Relaxed structures from a DFT study of Si at the Σ5 (310)[001] symmetric tilt grain boundary in fcc Ir

They can include metastable forms and reference structures, such as a clean host or a free molecule. Learned potentials proposed many of the starting structures, and made any amorphous part.

A periodic cell (Ir175Si), relaxed in r2SCAN with the first 24 atoms held:
176
Lattice="7.69 6.0794 0 -7.69 6.0794 0 0 0 27.5599" pbc="T T T"
Ir -0.961 2.527 0.591
Ir 2.884 2.526 0.591
Ir -0.961 8.606 0.591
Ir 2.884 8.606 0.591
Ir -6.729 6.672 1.089
Ir -2.884 6.672 1.089
Ir 0.961 6.672 1.089
Ir 4.806 6.672 1.089
Ir -4.806 4.866 1.811
Ir -0.961 4.866 1.811
Ir 2.884 4.866 1.811
Ir -0.961 10.945 1.811
Ir -0.961 1.826 25.749
Ir -4.806 7.905 25.749
Ir -0.961 7.905 25.749
Ir 2.884 7.905 25.749
Ir -2.884 3.633 26.471
Ir 0.961 3.632 26.471
Ir -2.884 9.712 26.471
Ir 0.961 9.712 26.471
Ir -4.806 5.566 26.968
Ir -0.961 5.566 26.968
Ir 2.884 5.566 26.968
Ir 6.729 5.566 26.968
Ir -2.883 3.01 2.323
Ir 0.962 3.014 2.319
Ir -2.883 9.091 2.317
Ir 0.962 9.093 2.318
Ir -0.957 1.217 2.915
Ir -4.807 7.297 2.916
Ir -0.96 7.297 2.916
Ir 2.881 7.296 2.916
Ir -6.731 5.442 3.544
Ir -2.886 5.443 3.544
Ir 0.96 5.441 3.544
Ir 4.805 5.444 3.545
Ir -0.965 3.628 4.189
Ir 2.883 3.63 4.191
Ir -0.964 9.709 4.191
Ir 2.883 9.708 4.19
Ir 0.962 1.814 4.76
Ir -2.884 7.894 4.761
Ir 0.959 7.893 4.76
Ir 4.805 7.894 4.776
Ir -4.807 6.061 5.362
Ir -0.963 6.061 5.362
Ir 2.885 6.06 5.365
Ir 6.725 6.061 5.365
Ir -2.885 4.244 5.98
Ir 0.962 4.245 5.982
Ir 4.804 4.239 5.986
Ir 0.957 10.324 5.981
Ir -0.953 2.404 6.616
Ir 2.884 2.402 6.614
Ir -0.964 8.482 6.614
Ir 2.871 8.484 6.616
Ir -6.729 6.678 7.182
Ir -2.886 6.688 7.184
Ir 0.958 6.678 7.182
Ir 4.804 6.685 7.18
Ir -4.808 4.843 7.805
Ir -0.963 4.842 7.805
Ir 2.885 4.838 7.817
Ir -0.967 10.915 7.817
Ir -2.887 3.027 8.431
Ir 0.952 3.02 8.414
Ir -2.886 9.104 8.444
Ir 0.966 9.1 8.414
Ir -0.962 1.187 9.026
Ir -4.808 7.274 9.032
Ir -0.965 7.274 9.032
Ir 2.877 7.267 9.028
Ir 4.804 5.449 9.607
Ir -6.735 5.454 9.599
Ir -2.886 5.452 9.594
Ir 0.963 5.453 9.598
Ir -0.961 3.631 10.241
Ir 2.879 9.712 10.24
Ir 2.908 3.647 10.31
Ir -0.99 9.725 10.309
Ir 0.974 1.798 10.874
Ir 4.802 7.845 10.889
Ir -2.886 7.864 10.878
Ir 0.942 7.877 10.874
Ir -4.814 6.064 11.46
Ir -0.962 6.064 11.461
Ir 2.853 6.091 11.45
Ir 6.75 6.089 11.45
Si 4.805 4.196 11.9
Ir -2.888 4.213 11.957
Ir 0.949 4.222 11.976
Ir 0.964 10.302 11.977
Ir -0.975 2.404 12.718
Ir 2.877 2.382 12.725
Ir -0.961 8.46 12.725
Ir 2.891 8.484 12.718
Ir 4.802 6.397 13.15
Ir -2.888 6.544 13.185
Ir -6.723 6.572 13.193
Ir 0.95 6.572 13.193
Ir -2.886 9.748 14.235
Ir -2.885 3.585 14.367
Ir 0.952 3.576 14.377
Ir 0.968 9.656 14.377
Ir -4.809 5.506 14.871
Ir -0.964 5.506 14.871
Ir 2.852 5.511 14.871
Ir 6.755 5.511 14.87
Ir 4.802 7.312 15.55
Ir 0.958 1.236 15.585
Ir -2.887 7.343 15.555
Ir 0.957 7.315 15.584
Ir -0.968 3.085 16.087
Ir 2.9 3.095 16.054
Ir -0.985 9.175 16.053
Ir 2.884 9.165 16.087
Ir -2.887 4.886 16.69
Ir 0.955 4.88 16.695
Ir 4.803 4.886 16.679
Ir 0.96 10.96 16.694
Ir -4.802 6.738 17.303
Ir -0.971 6.738 17.304
Ir 2.884 6.729 17.304
Ir 6.724 6.73 17.304
Ir -2.885 2.464 17.949
Ir -2.885 8.545 17.949
Ir 0.969 2.466 17.952
Ir 0.953 8.546 17.952
Ir -4.807 4.273 18.529
Ir -0.965 4.273 18.529
Ir 2.884 4.273 18.521
Ir -0.967 10.352 18.521
Ir -6.73 6.105 19.129
Ir -2.887 6.105 19.129
Ir 0.956 6.105 19.128
Ir 4.804 6.105 19.124
Ir -0.958 1.838 19.744
Ir -4.806 7.919 19.747
Ir -0.964 7.919 19.747
Ir 2.879 7.918 19.745
Ir -2.886 3.676 20.374
Ir 0.961 3.679 20.377
Ir -2.886 9.758 20.376
Ir 0.958 9.758 20.377
Ir -4.807 5.472 20.948
Ir -0.962 5.472 20.948
Ir 2.882 5.473 20.945
Ir 6.728 5.473 20.945
Ir 0.961 1.233 21.575
Ir -2.885 7.312 21.576
Ir 0.958 7.312 21.575
Ir 4.805 7.311 21.57
Ir -0.961 3.045 22.194
Ir 2.884 3.046 22.195
Ir -0.962 9.125 22.195
Ir 2.884 9.125 22.195
Ir -2.884 4.874 22.798
Ir 0.961 4.875 22.799
Ir 4.806 4.875 22.797
Ir 0.961 10.954 22.799
Ir -4.808 6.686 23.368
Ir -0.963 6.686 23.368
Ir 2.882 6.686 23.365
Ir 6.727 6.686 23.366
Ir -2.884 2.416 24.017
Ir 0.961 2.416 24.018
Ir -2.884 8.496 24.017
Ir 0.961 8.495 24.018
Ir -4.806 4.267 24.642
Ir -0.96 4.266 24.641
Ir 2.885 4.267 24.642
Ir -0.961 10.346 24.642
Ir -6.728 6.06 25.241
Ir -2.883 6.06 25.242
Ir 0.963 6.06 25.241
Ir 4.807 6.06 25.24

A periodic cell (Ir175Si), relaxed in r2SCAN with the first 24 atoms held:
176
Lattice="7.69 6.0794 0 -7.69 6.0794 0 0 0 27.5599" pbc="T T T"
Ir -0.961 2.527 0.591
Ir 2.884 2.526 0.591
Ir -0.961 8.606 0.591
Ir 2.884 8.606 0.591
Ir -6.729 6.672 1.089
Ir -2.884 6.672 1.089
Ir 0.961 6.672 1.089
Ir 4.806 6.672 1.089
Ir -4.806 4.866 1.811
Ir -0.961 4.866 1.811
Ir 2.884 4.866 1.811
Ir -0.961 10.945 1.811
Ir -0.961 1.826 25.749
Ir -4.806 7.905 25.749
Ir -0.961 7.905 25.749
Ir 2.884 7.905 25.749
Ir -2.884 3.633 26.471
Ir 0.961 3.632 26.471
Ir -2.884 9.712 26.471
Ir 0.961 9.712 26.471
Ir -4.806 5.566 26.968
Ir -0.961 5.566 26.968
Ir 2.884 5.566 26.968
Ir 6.729 5.566 26.968
Ir -2.883 3.02 2.317
Ir 0.962 3.02 2.318
Ir -2.883 9.098 2.321
Ir 0.963 9.1 2.318
Ir -0.962 1.224 2.917
Ir -4.806 7.305 2.917
Ir -0.962 7.305 2.916
Ir 2.885 7.304 2.917
Ir -6.732 5.453 3.543
Ir -2.885 5.453 3.543
Ir 0.96 5.454 3.543
Ir 4.804 5.451 3.547
Ir -0.963 3.643 4.191
Ir 2.88 3.641 4.195
Ir -0.961 9.719 4.195
Ir 2.882 9.722 4.191
Ir 0.96 1.83 4.761
Ir -2.885 7.911 4.763
Ir 0.961 7.91 4.761
Ir 4.805 7.911 4.761
Ir -4.807 6.081 5.364
Ir -0.962 6.081 5.364
Ir 2.884 6.079 5.365
Ir 6.727 6.079 5.365
Ir -2.885 4.266 5.984
Ir 0.956 4.266 5.986
Ir 4.804 4.264 6
Ir 0.963 10.345 5.986
Ir -0.964 2.427 6.611
Ir 2.881 2.424 6.616
Ir -0.963 8.504 6.616
Ir 2.882 8.506 6.611
Ir -6.729 6.712 7.181
Ir -2.887 6.707 7.187
Ir 0.956 6.711 7.181
Ir 4.803 6.711 7.183
Ir -4.806 4.873 7.816
Ir -0.965 4.873 7.816
Ir 2.872 4.87 7.818
Ir -0.953 10.95 7.818
Ir -2.887 3.061 8.431
Ir 0.957 3.051 8.433
Ir -2.887 9.139 8.426
Ir 0.959 9.131 8.433
Ir -0.961 1.23 9.03
Ir -4.803 7.301 9.047
Ir -0.971 7.3 9.048
Ir 2.878 7.309 9.03
Ir -6.728 5.495 9.599
Ir -2.886 5.494 9.625
Ir 0.956 5.495 9.599
Ir 4.803 5.498 9.6
Ir -0.969 3.689 10.258
Ir 2.878 3.671 10.254
Ir -0.962 9.75 10.252
Ir 2.884 9.769 10.258
Ir 0.971 1.831 10.875
Ir -2.888 7.915 10.894
Ir 0.943 7.909 10.875
Ir 4.802 7.897 10.859
Ir 2.878 6.118 11.461
Ir 6.726 6.117 11.461
Ir -4.793 6.105 11.551
Ir -0.986 6.106 11.555
Ir -2.889 4.269 11.996
Ir 0.958 4.269 11.98
Ir 4.8 4.273 11.973
Ir 0.953 10.348 11.98
Ir -0.964 2.442 12.681
Ir 2.869 2.501 12.733
Ir 2.879 8.522 12.68
Ir -0.954 8.584 12.735
Si -2.892 6.568 13.091
Ir -6.754 6.616 13.195
Ir 0.98 6.615 13.195
Ir 4.803 6.604 13.192
Ir -2.884 3.504 14.376
Ir 0.95 3.526 14.372
Ir 0.969 9.605 14.372
Ir -2.885 9.671 14.37
Ir -4.846 5.419 14.849
Ir -0.926 5.42 14.848
Ir 2.879 5.478 14.864
Ir 6.73 5.478 14.864
Ir -2.887 7.238 15.361
Ir 0.955 1.196 15.598
Ir 0.959 7.276 15.599
Ir 4.802 7.26 15.604
Ir -0.967 3.027 16.099
Ir 2.885 3.046 16.078
Ir -0.968 9.125 16.078
Ir 2.884 9.106 16.098
Ir 0.95 4.835 16.685
Ir 4.803 4.835 16.7
Ir -2.887 4.853 16.663
Ir 0.967 10.914 16.686
Ir -4.792 6.691 17.275
Ir -0.98 6.69 17.277
Ir 2.878 6.688 17.327
Ir 6.729 6.688 17.327
Ir -2.885 8.489 17.926
Ir -2.884 2.424 17.968
Ir 0.967 2.423 17.961
Ir 0.954 8.503 17.962
Ir -4.801 4.24 18.526
Ir -0.971 4.24 18.526
Ir 2.873 4.234 18.517
Ir -0.955 10.313 18.517
Ir -6.723 6.07 19.13
Ir -2.887 6.075 19.116
Ir 0.951 6.07 19.13
Ir 4.803 6.068 19.138
Ir -4.804 7.883 19.741
Ir -0.966 7.882 19.742
Ir -0.96 1.808 19.754
Ir 2.881 7.887 19.753
Ir 0.957 3.647 20.377
Ir -2.886 3.651 20.379
Ir -2.885 9.721 20.36
Ir 0.962 9.727 20.377
Ir -4.804 5.446 20.948
Ir -0.965 5.446 20.948
Ir 2.876 5.444 20.943
Ir 6.735 5.444 20.942
Ir 0.962 1.208 21.576
Ir -2.885 7.286 21.572
Ir 0.957 7.288 21.576
Ir 4.805 7.288 21.578
Ir -0.962 3.026 22.198
Ir 2.883 3.025 22.192
Ir -0.96 9.104 22.193
Ir 2.885 9.105 22.198
Ir -2.884 4.857 22.802
Ir 0.959 4.857 22.799
Ir 4.806 4.853 22.786
Ir 0.963 10.936 22.8
Ir -4.807 6.672 23.368
Ir -0.963 6.672 23.368
Ir 2.882 6.67 23.367
Ir 6.727 6.67 23.367
Ir -2.884 2.403 24.017
Ir 0.962 2.404 24.016
Ir -2.884 8.483 24.014
Ir 0.96 8.483 24.016
Ir -4.806 4.259 24.644
Ir -0.96 4.258 24.644
Ir 2.884 4.258 24.64
Ir -0.96 10.337 24.64
Ir -6.728 6.053 25.241
Ir -2.883 6.054 25.242
Ir 0.962 6.053 25.241
Ir 4.807 6.051 25.237

A periodic cell (Ir176Si), relaxed in r2SCAN with the first 24 atoms held:
177
Lattice="7.69 6.0794 0 -7.69 6.0794 0 0 0 27.5599" pbc="T T T"
Ir -0.961 2.527 0.591
Ir 2.884 2.526 0.591
Ir -0.961 8.606 0.591
Ir 2.884 8.606 0.591
Ir -6.729 6.672 1.089
Ir -2.884 6.672 1.089
Ir 0.961 6.672 1.089
Ir 4.806 6.672 1.089
Ir -4.806 4.866 1.811
Ir -0.961 4.866 1.811
Ir 2.884 4.866 1.811
Ir -0.961 10.945 1.811
Ir -0.961 1.826 25.749
Ir -4.806 7.905 25.749
Ir -0.961 7.905 25.749
Ir 2.884 7.905 25.749
Ir -2.884 3.633 26.471
Ir 0.961 3.632 26.471
Ir -2.884 9.712 26.471
Ir 0.961 9.712 26.471
Ir -4.806 5.566 26.968
Ir -0.961 5.566 26.968
Ir 2.884 5.566 26.968
Ir 6.729 5.566 26.968
Ir -2.884 3.016 2.307
Ir 0.963 3.017 2.307
Ir -2.884 9.096 2.307
Ir 0.963 9.095 2.307
Ir -0.959 1.221 2.904
Ir -4.806 7.298 2.907
Ir -0.964 7.3 2.905
Ir 2.884 7.295 2.912
Ir -6.729 5.447 3.531
Ir -2.887 5.447 3.531
Ir 0.958 5.446 3.532
Ir 4.807 5.445 3.532
Ir -0.963 3.631 4.173
Ir 2.882 3.632 4.18
Ir -0.962 9.71 4.173
Ir 2.882 9.71 4.174
Ir 0.963 1.819 4.745
Ir -2.887 7.898 4.745
Ir 0.959 7.897 4.738
Ir 4.807 7.898 4.738
Ir -4.807 6.066 5.346
Ir -0.966 6.066 5.342
Ir 6.732 6.066 5.342
Ir 2.884 6.063 5.353
Ir -2.886 4.249 5.958
Ir 0.956 4.248 5.965
Ir 4.808 4.248 5.964
Ir 0.961 10.328 5.958
Ir -0.956 2.41 6.581
Ir 2.881 2.402 6.593
Ir -0.969 8.489 6.581
Ir 2.883 8.483 6.575
Ir -6.728 6.686 7.161
Ir -2.888 6.686 7.161
Ir 0.942 6.694 7.159
Ir 4.822 6.695 7.158
Ir -4.809 4.848 7.783
Ir -0.968 4.843 7.781
Ir 2.882 4.854 7.761
Ir -0.958 10.921 7.78
Ir -2.901 3.027 8.379
Ir 0.97 3.03 8.414
Ir -2.898 9.11 8.414
Ir 0.973 9.106 8.379
Ir -0.956 1.2 8.992
Ir -4.81 7.286 9.04
Ir -0.972 7.28 8.991
Ir 2.88 7.276 8.983
Ir 0.964 5.458 9.549
Ir 4.8 5.459 9.549
Ir -6.714 5.466 9.58
Ir -2.903 5.466 9.58
Ir -0.993 3.63 10.173
Ir 2.883 3.64 10.228
Ir -0.935 9.71 10.173
Ir 2.881 9.713 10.212
Ir 0.967 7.856 10.83
Ir 4.794 7.855 10.829
Ir 0.964 1.796 10.853
Ir -2.896 7.875 10.853
Ir -0.967 6.089 11.395
Ir 2.879 6.094 11.435
Ir 6.726 6.089 11.396
Ir -4.81 6.093 11.469
Ir -2.884 4.198 11.932
Ir 0.829 4.25 11.918
Ir 4.93 4.249 11.919
Ir 0.949 10.279 11.932
Ir -0.962 2.415 12.655
Ir -0.968 8.493 12.655
Ir 2.88 8.519 12.669
Si 2.88 4.065 13.014
Ir -2.764 6.448 13.183
Ir -6.854 6.45 13.183
Ir 0.928 6.597 13.186
Ir 4.833 6.6 13.187
Ir -4.808 7.88 13.828
Ir -2.882 3.539 14.366
Ir 0.862 3.589 14.393
Ir 0.957 9.619 14.366
Ir -2.789 9.667 14.394
Ir -4.809 5.402 14.882
Ir -0.97 5.496 14.927
Ir 6.731 5.496 14.925
Ir 2.881 5.555 14.88
Ir 0.952 1.23 15.569
Ir -2.884 7.308 15.569
Ir 0.961 7.291 15.613
Ir 4.798 7.291 15.614
Ir -0.984 3.057 16.145
Ir -0.945 9.137 16.146
Ir 2.88 9.118 16.116
Ir 2.88 3.094 16.153
Ir -2.894 4.855 16.712
Ir 0.96 4.872 16.747
Ir 4.801 4.872 16.747
Ir 0.964 10.935 16.712
Ir -4.809 6.708 17.342
Ir -0.968 6.707 17.336
Ir 6.73 6.709 17.337
Ir 2.881 6.711 17.383
Ir -2.888 2.444 17.987
Ir 0.964 2.446 17.983
Ir -2.888 8.526 17.983
Ir 0.964 8.523 17.986
Ir -4.809 4.255 18.551
Ir -0.967 4.263 18.559
Ir 2.881 4.257 18.578
Ir -0.96 10.342 18.559
Ir -2.889 6.087 19.15
Ir -6.729 6.086 19.15
Ir 0.968 6.087 19.178
Ir 4.795 6.086 19.177
Ir -0.96 1.822 19.772
Ir -4.808 7.9 19.775
Ir -0.965 7.901 19.771
Ir 2.883 7.911 19.797
Ir -2.882 3.664 20.399
Ir 0.959 3.664 20.401
Ir -2.885 9.744 20.401
Ir 0.956 9.744 20.399
Ir -4.807 5.457 20.967
Ir -0.965 5.461 20.971
Ir 2.883 5.469 20.992
Ir 6.73 5.462 20.971
Ir 0.96 1.218 21.593
Ir -2.885 7.298 21.593
Ir 0.955 7.305 21.603
Ir 4.81 7.305 21.603
Ir -0.96 3.039 22.216
Ir 2.884 3.034 22.21
Ir -0.962 9.118 22.216
Ir 2.885 9.116 22.214
Ir -2.884 4.866 22.815
Ir 0.962 4.868 22.816
Ir 4.805 4.868 22.816
Ir 0.961 10.946 22.815
Ir -4.808 6.678 23.379
Ir -0.964 6.679 23.382
Ir 2.882 6.68 23.39
Ir 6.728 6.679 23.382
Ir -2.884 2.415 24.033
Ir 0.961 2.411 24.025
Ir -2.884 8.49 24.025
Ir 0.961 8.494 24.032
Ir -4.806 4.263 24.651
Ir -0.961 4.264 24.654
Ir 2.885 4.261 24.653
Ir -0.96 10.343 24.654
Ir -6.727 6.059 25.25
Ir -2.883 6.059 25.25
Ir 0.961 6.058 25.252
Ir 4.808 6.058 25.251

A periodic cell (Ir175Si), relaxed in r2SCAN with the first 24 atoms held:
176
Lattice="7.69 6.0794 0 -7.69 6.0794 0 0 0 27.5599" pbc="T T T"
Ir -0.961 2.527 0.591
Ir 2.884 2.526 0.591
Ir -0.961 8.606 0.591
Ir 2.884 8.606 0.591
Ir -6.729 6.672 1.089
Ir -2.884 6.672 1.089
Ir 0.961 6.672 1.089
Ir 4.806 6.672 1.089
Ir -4.806 4.866 1.811
Ir -0.961 4.866 1.811
Ir 2.884 4.866 1.811
Ir -0.961 10.945 1.811
Ir -0.961 1.826 25.749
Ir -4.806 7.905 25.749
Ir -0.961 7.905 25.749
Ir 2.884 7.905 25.749
Ir -2.884 3.633 26.471
Ir 0.961 3.632 26.471
Ir -2.884 9.712 26.471
Ir 0.961 9.712 26.471
Ir -4.806 5.566 26.968
Ir -0.961 5.566 26.968
Ir 2.884 5.566 26.968
Ir 6.729 5.566 26.968
Ir -2.883 3.019 2.316
Ir 0.962 3.018 2.315
Ir -2.885 9.096 2.314
Ir 0.963 9.096 2.314
Ir -0.962 1.225 2.914
Ir -4.807 7.302 2.913
Ir -0.961 7.303 2.914
Ir 2.884 7.302 2.913
Ir 0.96 5.45 3.541
Ir 4.805 5.45 3.541
Ir -6.731 5.45 3.54
Ir -2.886 5.45 3.541
Ir -0.963 3.638 4.188
Ir 2.881 3.636 4.187
Ir -0.963 9.713 4.196
Ir 2.882 9.716 4.188
Ir 0.961 1.825 4.756
Ir -2.886 7.904 4.756
Ir 0.961 7.904 4.755
Ir 4.804 7.905 4.756
Ir -4.806 6.075 5.358
Ir -0.962 6.074 5.362
Ir 2.881 6.074 5.357
Ir 6.727 6.074 5.356
Ir -2.884 4.256 5.98
Ir 0.958 4.256 5.98
Ir 4.797 4.262 5.984
Ir 0.966 10.341 5.984
Ir -0.963 2.416 6.607
Ir 2.887 2.415 6.608
Ir -0.964 8.502 6.594
Ir 2.877 8.494 6.607
Ir -6.729 6.699 7.174
Ir -2.882 6.7 7.183
Ir 0.955 6.7 7.183
Ir 4.8 6.699 7.174
Ir -4.807 4.858 7.8
Ir -0.963 4.854 7.809
Ir 2.881 4.858 7.801
Ir -0.964 10.946 7.81
Ir -2.888 3.038 8.42
Ir 0.959 3.038 8.419
Ir -2.88 9.117 8.422
Ir 0.951 9.118 8.422
Ir -0.964 1.213 9.026
Ir -4.804 7.293 9.026
Ir 2.875 7.293 9.025
Ir -0.964 7.267 9.055
Ir -6.724 5.474 9.591
Ir -2.881 5.467 9.596
Ir 0.953 5.467 9.595
Ir 4.796 5.475 9.591
Ir 2.877 3.666 10.235
Ir -0.965 9.742 10.242
Ir 2.884 9.744 10.235
Ir -0.965 3.672 10.254
Ir 0.966 1.813 10.864
Ir -2.857 7.878 10.866
Ir 0.926 7.878 10.866
Ir 4.794 7.892 10.863
Ir -4.788 6.096 11.473
Ir 2.856 6.096 11.472
Ir 6.724 6.102 11.459
Si -0.964 6.221 11.561
Ir -2.891 4.248 11.962
Ir 0.958 4.249 11.961
Ir 4.793 4.257 11.966
Ir 0.965 10.336 11.965
Ir 2.899 2.437 12.687
Ir -0.965 2.451 12.675
Ir 2.861 8.517 12.687
Ir -0.966 8.621 12.719
Ir -6.724 6.59 13.185
Ir -2.834 6.58 13.158
Ir 0.906 6.581 13.16
Ir 4.794 6.59 13.185
Ir -2.881 3.554 14.37
Ir 0.956 3.554 14.37
Ir -2.896 9.633 14.37
Ir 0.971 9.63 14.369
Ir -4.808 5.475 14.866
Ir -0.963 5.469 14.882
Ir 2.881 5.475 14.866
Ir 6.727 5.489 14.865
Ir 0.958 1.211 15.586
Ir -2.881 7.285 15.578
Ir 0.951 7.285 15.579
Ir 4.803 7.29 15.587
Ir -0.964 3.056 16.096
Ir 2.878 3.055 16.091
Ir -0.964 9.139 16.082
Ir 2.883 9.134 16.091
Ir -2.89 4.853 16.694
Ir 0.961 4.853 16.695
Ir 4.801 4.854 16.689
Ir 0.96 10.933 16.688
Ir -4.805 6.706 17.312
Ir -0.964 6.705 17.315
Ir 2.879 6.706 17.312
Ir 6.727 6.705 17.318
Ir -2.883 2.437 17.966
Ir 0.96 2.437 17.965
Ir -2.884 8.518 17.959
Ir 0.961 8.518 17.959
Ir -4.81 4.249 18.533
Ir 2.883 4.249 18.533
Ir -0.963 4.251 18.535
Ir -0.964 10.329 18.527
Ir -6.731 6.081 19.135
Ir -2.887 6.082 19.136
Ir 0.959 6.082 19.136
Ir 4.803 6.081 19.136
Ir -0.962 1.817 19.755
Ir -4.807 7.897 19.755
Ir -0.962 7.897 19.753
Ir 2.882 7.896 19.755
Ir -2.886 3.659 20.382
Ir 0.96 3.659 20.382
Ir -2.885 9.737 20.379
Ir 0.959 9.738 20.38
Ir -4.807 5.455 20.953
Ir -0.962 5.455 20.954
Ir 2.883 5.455 20.953
Ir 6.728 5.454 20.951
Ir 0.96 1.217 21.58
Ir -2.885 7.296 21.58
Ir 0.959 7.296 21.58
Ir 4.805 7.297 21.58
Ir -0.961 3.032 22.2
Ir 2.884 3.032 22.199
Ir -0.961 9.112 22.199
Ir 2.884 9.112 22.2
Ir -2.884 4.863 22.803
Ir 0.961 4.863 22.803
Ir 4.806 4.863 22.801
Ir 0.961 10.942 22.802
Ir -4.807 6.676 23.371
Ir -0.963 6.676 23.371
Ir 2.882 6.676 23.371
Ir 6.727 6.676 23.37
Ir -2.884 2.408 24.019
Ir 0.961 2.408 24.019
Ir -2.884 8.488 24.019
Ir 0.961 8.488 24.019
Ir -4.805 4.261 24.644
Ir -0.96 4.262 24.645
Ir 2.885 4.261 24.644
Ir -0.96 10.341 24.644
Ir -6.727 6.056 25.243
Ir -2.883 6.055 25.243
Ir 0.963 6.055 25.243
Ir 4.807 6.055 25.242

A periodic cell (Ir175Si), relaxed in r2SCAN with the first 24 atoms held:
176
Lattice="7.69 6.0794 0 -7.69 6.0794 0 0 0 27.5599" pbc="T T T"
Ir -0.961 2.527 0.591
Ir 2.884 2.526 0.591
Ir -0.961 8.606 0.591
Ir 2.884 8.606 0.591
Ir -6.729 6.672 1.089
Ir -2.884 6.672 1.089
Ir 0.961 6.672 1.089
Ir 4.806 6.672 1.089
Ir -4.806 4.866 1.811
Ir -0.961 4.866 1.811
Ir 2.884 4.866 1.811
Ir -0.961 10.945 1.811
Ir -0.961 1.826 25.749
Ir -4.806 7.905 25.749
Ir -0.961 7.905 25.749
Ir 2.884 7.905 25.749
Ir -2.884 3.633 26.471
Ir 0.961 3.632 26.471
Ir -2.884 9.712 26.471
Ir 0.961 9.712 26.471
Ir -4.806 5.566 26.968
Ir -0.961 5.566 26.968
Ir 2.884 5.566 26.968
Ir 6.729 5.566 26.968
Ir -2.882 3.021 2.316
Ir 0.961 3.021 2.316
Ir -2.883 9.102 2.313
Ir 0.961 9.102 2.313
Ir -0.962 1.225 2.922
Ir -4.805 7.308 2.913
Ir -0.961 7.307 2.913
Ir 2.883 7.308 2.913
Ir -6.729 5.457 3.537
Ir -2.886 5.458 3.54
Ir 0.959 5.458 3.539
Ir 4.803 5.457 3.538
Ir -0.964 3.647 4.189
Ir 2.882 3.646 4.187
Ir -0.963 9.729 4.186
Ir 2.882 9.726 4.188
Ir 0.961 1.837 4.756
Ir -2.882 7.916 4.756
Ir 0.958 7.917 4.756
Ir 4.804 7.916 4.756
Ir -4.807 6.087 5.357
Ir -0.962 6.086 5.359
Ir 2.882 6.086 5.357
Ir 6.728 6.084 5.37
Ir -2.887 4.272 5.978
Ir 0.961 4.272 5.978
Ir 4.805 4.274 5.977
Ir 0.958 10.353 5.976
Ir -0.963 2.431 6.604
Ir 2.888 2.437 6.605
Ir -0.964 8.515 6.608
Ir 2.875 8.516 6.604
Ir -6.721 6.723 7.181
Ir -2.885 6.718 7.176
Ir 0.958 6.718 7.176
Ir 4.793 6.723 7.181
Ir -4.812 4.877 7.802
Ir -0.963 4.877 7.803
Ir 2.885 4.878 7.803
Ir -0.963 10.966 7.796
Ir -2.886 3.063 8.416
Ir 0.956 3.063 8.416
Ir -2.881 9.152 8.429
Ir 0.952 9.152 8.429
Ir -0.965 1.234 9.028
Ir -4.81 7.314 9.018
Ir -0.965 7.32 9.022
Ir 2.881 7.316 9.018
Ir -6.736 5.503 9.6
Ir -2.887 5.504 9.594
Ir 0.959 5.504 9.594
Ir 4.807 5.503 9.6
Ir -0.965 3.67 10.234
Ir 2.873 3.696 10.237
Ir 2.889 9.776 10.238
Ir -0.964 9.762 10.297
Ir 0.961 1.836 10.865
Ir -2.879 7.926 10.858
Ir 0.945 7.926 10.86
Ir 4.799 7.916 10.865
Ir -0.965 6.095 11.419
Ir -4.795 6.134 11.468
Ir 2.863 6.135 11.469
Ir 6.724 6.119 11.476
Ir -2.878 4.29 11.98
Ir 0.945 4.288 11.979
Ir 4.765 4.289 11.977
Ir 0.992 10.366 11.979
Ir -0.965 2.466 12.687
Ir 2.881 2.48 12.676
Si -0.969 8.454 12.686
Ir 2.878 8.558 12.677
Ir -6.722 6.625 13.191
Ir 4.793 6.625 13.192
Ir -2.855 6.661 13.197
Ir 0.926 6.658 13.197
Ir -2.844 9.551 14.337
Ir 0.921 9.551 14.339
Ir -2.885 3.523 14.372
Ir 0.961 3.524 14.372
Ir 6.727 5.442 14.845
Ir -4.81 5.454 14.855
Ir -0.964 5.453 14.87
Ir 2.882 5.455 14.857
Ir 0.956 1.182 15.598
Ir -2.886 7.25 15.621
Ir 0.956 7.25 15.621
Ir 4.804 7.261 15.599
Ir -0.964 3.029 16.098
Ir 2.889 3.027 16.09
Ir -0.964 9.099 16.11
Ir 2.874 9.107 16.091
Ir -2.89 4.823 16.694
Ir 0.961 4.823 16.694
Ir 4.807 4.82 16.678
Ir 0.956 10.9 16.678
Ir -4.813 6.677 17.322
Ir -0.964 6.673 17.335
Ir 2.886 6.676 17.322
Ir 6.726 6.677 17.319
Ir -2.888 2.415 17.967
Ir 0.965 2.414 17.967
Ir -2.886 8.492 17.974
Ir 0.962 8.492 17.974
Ir -4.812 4.227 18.532
Ir -0.963 4.227 18.538
Ir 2.886 4.227 18.533
Ir -0.963 10.31 18.535
Ir -6.731 6.056 19.136
Ir -2.889 6.058 19.143
Ir 0.962 6.059 19.143
Ir 4.805 6.056 19.135
Ir -0.962 1.796 19.752
Ir -4.808 7.877 19.761
Ir -0.962 7.878 19.762
Ir 2.884 7.877 19.76
Ir -2.885 3.641 20.385
Ir 0.96 3.641 20.385
Ir -2.885 9.721 20.386
Ir 0.96 9.721 20.386
Ir -4.808 5.437 20.956
Ir -0.962 5.438 20.957
Ir 2.884 5.437 20.956
Ir 6.728 5.438 20.956
Ir 0.959 1.201 21.58
Ir -2.885 7.282 21.584
Ir 0.96 7.282 21.584
Ir 4.805 7.28 21.58
Ir -0.961 3.019 22.2
Ir 2.884 3.02 22.202
Ir -0.961 9.1 22.203
Ir 2.885 9.099 22.201
Ir -2.884 4.853 22.805
Ir 0.962 4.853 22.805
Ir 4.807 4.853 22.806
Ir 0.961 10.932 22.806
Ir -4.808 6.667 23.373
Ir -0.963 6.667 23.373
Ir 2.883 6.667 23.373
Ir 6.727 6.666 23.372
Ir -2.884 2.401 24.018
Ir 0.96 2.401 24.018
Ir -2.885 8.481 24.02
Ir 0.961 8.48 24.02
Ir -4.806 4.256 24.645
Ir -0.961 4.256 24.646
Ir 2.885 4.256 24.646
Ir -0.96 10.336 24.647
Ir -6.728 6.052 25.245
Ir -2.883 6.051 25.244
Ir 0.962 6.052 25.244
Ir 4.807 6.052 25.245
